Relaxed crystal structures

TlH3Br4 (R-3c), relaxed in r2SCAN+rVV10:
{"group": "R-3c", "cell": {"a": 10.143, "c": 13.181}, "sites": [["Tl", "6b", 0, 0, 0], ["H", "18e", 0.2059, 0, 0.25], ["Br", "6a", 0, 0, 0.25], ["Br", "18e", 0.3529, 0, 0.25]]}

Cs3TlI4 (R-3m), relaxed in r2SCAN+rVV10:
{"group": "R-3m", "cell": {"a": 5.296, "c": 51.845}, "sites": [["Tl", "3a", 0, 0, 0], ["Cs", "3b", 0, 0, 0.5], ["Cs", "6c", 0, 0, 0.2549], ["I", "6c", 0, 0, 0.1225], ["I", "6c", 0, 0, 0.368]]}

Cs3TlI4 (R-3m), relaxed in r2SCAN:
{"group": "R-3m", "cell": {"a": 5.373, "c": 52.585}, "sites": [["Tl", "3a", 0, 0, 0], ["Cs", "3b", 0, 0, 0.5], ["Cs", "6c", 0, 0, 0.2548], ["I", "6c", 0, 0, 0.1226], ["I", "6c", 0, 0, 0.3682]]}

Rb3TlI4 (R-3m), relaxed in r2SCAN+rVV10:
{"group": "R-3m", "cell": {"a": 5.106, "c": 49.938}, "sites": [["Tl", "3a", 0, 0, 0], ["Rb", "3b", 0, 0, 0.5], ["Rb", "6c", 0, 0, 0.2522], ["I", "6c", 0, 0, 0.1239], ["I", "6c", 0, 0, 0.3719]]}

Rb3TlAt4 (R-3m), relaxed in r2SCAN+rVV10:
{"group": "R-3m", "cell": {"a": 5.209, "c": 51.058}, "sites": [["Tl", "3a", 0, 0, 0], ["Rb", "3b", 0, 0, 0.5], ["Rb", "6c", 0, 0, 0.2526], ["At", "6c", 0, 0, 0.1237], ["At", "6c", 0, 0, 0.3713]]}

CsRb2TlAt4 (R-3m), relaxed in r2SCAN+rVV10:
{"group": "R-3m", "cell": {"a": 5.264, "c": 51.799}, "sites": [["Tl", "3a", 0, 0, 0], ["Cs", "3b", 0, 0, 0.5], ["Rb", "6c", 0, 0, 0.255], ["At", "6c", 0, 0, 0.12], ["At", "6c", 0, 0, 0.3701]]}

K3TlAt4 (P63/mmc), relaxed in r2SCAN+rVV10:
{"group": "P6_3/mmc", "cell": {"a": 12.186, "c": 7.122}, "sites": [["Tl", "2c", "1/3", "2/3", 0.25], ["K", "6h", 0.8327, 0.6654, 0.25], ["At", "2d", "1/3", "2/3", 0.75], ["At", "6h", 0.168, 0.336, 0.25]]}

CsRb2TlAt4 (P4/mmm), relaxed in r2SCAN+rVV10:
{"group": "P4/mmm", "cell": {"a": 4.456, "c": 17.899}, "sites": [["Tl", "1a", 0, 0, 0], ["Cs", "1b", 0, 0, 0.5], ["Rb", "2g", 0, 0, 0.2414], ["At", "2h", 0.5, 0.5, 0.1163], ["At", "2h", 0.5, 0.5, 0.3656]]}

CsRb2TlAt4 (Pmm2), relaxed in r2SCAN+rVV10:
{"group": "Pmm2", "cell": {"a": 4.69, "b": 5.901, "c": 13.744}, "sites": [["Tl", "1a", 0, 0, 0.385], ["At", "1a", 0, 0, 0.1309], ["Cs", "1d", 0.5, 0.5, 0.1053], ["At", "1d", 0.5, 0.5, 0.3776], ["Rb", "1b", 0, 0.5, 0.599], ["At", "1b", 0, 0.5, 0.8697], ["Rb", "1c", 0.5, 0, 0.88], ["At", "1c", 0.5, 0, 0.6123]]}

CsRb2TlAt4 (R-3m), relaxed in r2SCAN+rVV10:
{"group": "R-3m", "cell": {"a": 6.304, "c": 31.057}, "sites": [["Tl", "3a", 0, 0, 0], ["Cs", "3b", 0, 0, 0.5], ["Rb", "6c", 0, 0, 0.2523], ["At", "6c", 0, 0, 0.1208], ["At", "6c", 0, 0, 0.372]]}
